Relaxed structures: Ge0.875Sn0.125/Ge0.90625Sn0.09375 on Ge0.96875Sn0.03125(001)

Each layer is strained to the substrate's lattice, and an alloy is one quasirandom cell.

Bulk Ge0.875Sn0.125, strained in its (001) plane (28 Ge and 4 Sn atoms), relaxed in r2SCAN+rVV10:
32
Lattice="8.0299 0 0 0 8.0299 0 0 0 11.6684" pbc="T T T"
Ge 0.02 0.005 0.73
Ge 0.035 4.018 0.748
Ge 3.998 7.967 0.833
Ge 3.984 4.078 0.853
Ge 1.976 4.028 2.212
Ge 6.055 4.043 2.188
Ge 1.977 8.015 2.214
Ge 6.056 7.998 2.188
Ge 1.925 2.021 3.55
Ge 6.109 2.005 3.57
Ge 1.992 6.002 3.649
Ge 6.04 6.02 3.669
Ge 0.033 2.024 5.05
Sn 3.989 2.018 5.064
Ge 0.017 6.006 5.076
Ge 3.998 5.997 5.09
Ge 0.098 8.027 6.433
Ge 0.02 4.019 6.516
Ge 3.9 7.946 6.541
Ge 4.003 4.08 6.623
Sn 6.049 0.051 7.939
Ge 1.978 4.044 8.025
Ge 6.06 3.984 7.95
Ge 1.964 7.994 8.014
Ge 1.927 2.004 9.395
Ge 6.117 2.102 9.467
Ge 1.984 6.02 9.514
Sn 6.025 5.95 9.599
Ge 0.024 2.028 10.944
Sn 4.005 2.022 10.951
Ge 0.1 6.015 11.043
Ge 3.901 6.01 11.058

A superlattice of the two layers (88 Ge and 8 Sn atoms), relaxed in r2SCAN:
96
Lattice="8.0299 0 0 0 8.0299 0 0 0 34.8528" pbc="T T T"
Ge 4.029 0.001 0.738
Ge 4.042 4.01 0.727
Ge 8.002 4.05 0.716
Ge 8.019 7.99 0.725
Ge 1.997 4.045 2.091
Ge 1.998 7.997 2.14
Ge 6.034 4.027 2.183
Ge 6.036 8.01 2.177
Ge 1.924 2.032 3.461
Ge 6.111 2.002 3.569
Ge 2.026 5.992 3.588
Ge 6.01 6.02 3.643
Ge 0.055 2.025 5.015
Sn 3.968 2.021 5.028
Ge 0.027 6.001 5.016
Ge 3.993 5.993 5.084
Ge 0.108 8.02 6.398
Ge 0.029 4.024 6.485
Ge 3.892 7.953 6.523
Ge 3.999 4.072 6.61
Sn 6.053 0.052 7.918
Ge 6.065 3.986 7.934
Ge 1.976 4.045 8.016
Ge 1.961 7.991 8.005
Ge 1.925 2.003 9.389
Ge 6.12 2.104 9.462
Ge 1.984 6.019 9.51
Sn 6.024 5.95 9.6
Ge 0.029 2.031 10.948
Sn 4.001 2.026 10.955
Ge 0.107 6.011 11.05
Ge 3.893 6.006 11.068
Ge 0.025 0.008 12.404
Ge 0.052 4.017 12.438
Ge 3.964 4.076 12.548
Ge 3.991 7.969 12.513
Ge 6.057 4.05 13.851
Ge 1.971 8.027 13.911
Ge 6.058 7.996 13.856
Ge 1.97 4.021 13.959
Ge 6.107 2.012 15.219
Ge 1.922 1.998 15.318
Ge 6.051 6.018 15.338
Ge 1.98 6.034 15.377
Sn 4.045 2.009 16.78
Ge 7.999 2.008 16.77
Ge 4.028 6.022 16.769
Ge 8.017 6.023 16.81
Ge 8.003 0.008 18.213
Ge 8.018 4.008 18.224
Ge 4.029 4.109 18.288
Ge 4.044 7.937 18.276
Ge 1.997 8.019 19.612
Ge 1.997 4.026 19.661
Ge 6.036 4.039 19.699
Ge 6.036 8.004 19.704
Ge 2.024 1.98 21.045
Ge 6.009 2.007 21.1
Ge 1.981 6.049 21.055
Ge 6.047 6.02 21.158
Ge 0.026 1.985 22.473
Ge 3.992 1.986 22.528
Ge 0.048 6.038 22.541
Ge 3.965 6.038 22.499
Ge 0.107 3.988 23.874
Ge 3.9 4.026 23.9
Ge 0.025 0.019 23.958
Ge 3.992 8.011 23.984
Ge 1.991 0.02 25.443
Ge 1.986 3.988 25.43
Sn 6.034 4.072 25.352
Ge 6.041 7.985 25.359
Ge 1.926 6.018 26.822
Ge 2.004 2.005 26.93
Ge 6.121 6.117 26.898
Sn 6.01 1.927 27.019
Ge 0.031 6.045 28.377
Sn 4.002 6.038 28.381
Ge 0.107 1.995 28.477
Ge 3.895 1.989 28.492
Ge 0.024 4.036 29.843
Ge 3.994 3.948 29.926
Ge 0.051 8.015 29.877
Ge 3.964 0.063 29.961
Ge 6.039 0.022 31.278
Ge 1.992 4.021 31.335
Ge 6.04 3.991 31.285
Ge 1.99 8.023 31.383
Ge 6.052 2.001 32.738
Ge 6.013 6.026 32.68
Ge 1.981 2.017 32.773
Ge 2.015 6.011 32.771
Ge 8.002 6.02 34.121
Ge 4.028 2.006 34.153
Ge 8.019 2.006 34.206
Ge 4.042 6.021 34.163
